Relaxed structures: Fm-3m K2Te(111) on P-3m1 ZrS2(0001)

3 cells of K2Te(111) on 7 of ZrS2(0001), with [1-21] along [5-4-10]; the film is strained by −2.3% and −2.3% in the plane and +2.0% along its normal. The learned potential PET-MAD placed the film on the substrate, for up to three pairs of terminations. DFT then relaxed up to 6 Å on each side of the interface, with the rest of the substrate held and the rest of the film rigid, and the same atoms of each slab alone.

The interface (24 K, 56 S, 12 Te and 28 Zr atoms), relaxed in r2SCAN+rVV10:
120
Lattice="-1.8389 9.5554 0 -7.3558 -6.3703 0 0 0 53.76" pbc="T T F"
S -7.357 -2.131 6.829
S -3.679 -2.131 6.829
S -5.518 1.054 6.829
S -1.84 1.054 6.829
S -7.357 4.239 6.829
S -3.679 4.239 6.829
S -1.84 7.425 6.829
Zr -5.521 -3.198 8.268
Zr -7.359 -0.012 8.268
Zr -3.682 -0.012 8.268
Zr -5.521 3.173 8.268
Zr -1.843 3.173 8.268
Zr -3.682 6.358 8.268
Zr -1.843 9.543 8.268
S -7.356 -4.251 9.701
S -5.517 -1.066 9.701
S -1.839 -1.066 9.701
S -7.356 2.119 9.701
S -3.678 2.119 9.701
S -5.517 5.305 9.701
S -1.839 5.305 9.701
S -7.356 -2.123 12.623
S -3.678 -2.123 12.623
S -5.517 1.062 12.623
S -1.839 1.062 12.623
S -7.356 4.247 12.623
S -3.678 4.247 12.623
S -1.839 7.432 12.623
Zr -5.517 -3.185 14.064
Zr -7.356 0 14.064
Zr -3.678 0 14.064
Zr 0 0 14.064
Zr -5.517 3.185 14.064
Zr -1.839 3.185 14.064
Zr -3.678 6.37 14.064
S -7.356 -4.247 15.505
S -5.517 -1.062 15.505
S -1.839 -1.062 15.505
S -7.356 2.123 15.505
S -3.678 2.123 15.505
S -5.517 5.309 15.505
S -1.839 5.309 15.505
S -7.356 -2.123 18.48
S -3.678 -2.123 18.48
S -5.517 1.062 18.48
S -1.839 1.062 18.48
S -7.356 4.247 18.48
S -3.678 4.247 18.48
S -1.839 7.432 18.48
Zr -5.517 -3.185 19.92
Zr -7.356 0 19.92
Zr -3.678 0 19.92
Zr 0 0 19.92
Zr -5.517 3.185 19.92
Zr -1.839 3.185 19.92
Zr -3.678 6.37 19.92
S -7.356 -4.247 21.361
S -5.517 -1.062 21.361
S -1.839 -1.062 21.361
S -7.356 2.123 21.361
S -3.678 2.123 21.361
S -5.517 5.309 21.361
S -1.839 5.309 21.361
S -5.53 1.08 24.35
S -7.353 -2.107 24.359
S -3.667 -2.127 24.352
S -1.825 1.093 24.351
S -7.361 4.262 24.354
S -3.675 4.271 24.369
S -1.846 7.449 24.368
Zr -3.672 0.001 25.747
Zr -5.515 -3.181 25.786
Zr -7.368 0.015 25.798
Zr -0.005 0.011 25.796
Zr -5.518 3.203 25.784
Zr -1.825 3.209 25.806
Zr -3.672 6.372 25.826
S -5.503 -1.041 27.232
S -3.678 2.107 27.218
S -7.346 -4.236 27.277
S -1.855 -1.039 27.257
S -7.348 2.137 27.261
S -5.525 5.306 27.279
S -1.829 5.314 27.287
K -5.529 -2.484 30.045
K -1.844 8.205 29.973
K -3.698 3.01 30.171
Te -3.072 -0.269 31.415
Te -6.771 3.968 31.464
Te -1.224 5.049 31.452
K -6.131 0.786 32.577
K -0.631 1.844 32.613
K -4.304 6.127 32.615
K -3.07 -0.254 34.965
K -6.747 3.993 34.965
K -1.23 5.054 34.965
Te -6.136 0.807 36.196
Te -0.619 1.869 36.196
Te -4.297 6.115 36.196
K -5.523 -2.378 37.426
K -3.684 2.93 37.426
K -1.845 8.239 37.426
K -6.134 0.808 39.754
K -0.618 1.869 39.754
K -4.295 6.116 39.754
Te -5.523 -2.378 40.985
Te -3.684 2.93 40.985
Te -1.845 8.239 40.985
K -3.071 -0.255 42.215
K -6.749 3.992 42.215
K -1.233 5.054 42.215
K -5.53 -2.381 44.519
K -3.691 2.927 44.519
K -1.852 8.236 44.519
Te -3.076 -0.255 45.788
Te -6.754 3.992 45.788
Te -1.237 5.054 45.788
K -6.142 0.808 46.962
K -0.625 1.87 46.962
K -4.303 6.117 46.962

The strained slab of Fm-3m K2Te(111) alone (24 K and 12 Te atoms), relaxed in r2SCAN+rVV10:
36
Lattice="-1.8389 9.5554 0 -7.3558 -6.3703 0 0 0 30.24" pbc="T T F"
K -5.535 -2.348 6.753
K -3.693 2.961 6.756
K -1.862 8.271 6.758
Te -3.085 -0.224 7.934
Te -6.761 4.02 7.93
Te -1.247 5.082 7.926
K -6.149 0.834 9.197
K -0.63 1.899 9.199
K -4.309 6.142 9.203
K -3.068 -0.235 11.49
K -6.746 4.012 11.49
K -1.229 5.074 11.49
Te -6.135 0.826 12.721
Te -0.618 1.888 12.721
Te -4.296 6.135 12.721
K -5.522 -2.359 13.951
K -3.683 2.949 13.951
K -1.844 8.258 13.951
K -6.133 0.827 16.279
K -0.617 1.888 16.279
K -4.294 6.135 16.279
Te -5.522 -2.359 17.51
Te -3.683 2.95 17.51
Te -1.844 8.258 17.51
K -3.07 -0.236 18.74
K -6.748 4.011 18.74
K -1.231 5.073 18.74
K -5.529 -2.362 21.044
K -3.69 2.946 21.044
K -1.851 8.255 21.044
Te -3.075 -0.235 22.313
Te -6.753 4.011 22.313
Te -1.236 5.073 22.313
K -6.141 0.828 23.487
K -0.624 1.889 23.487
K -4.302 6.136 23.487
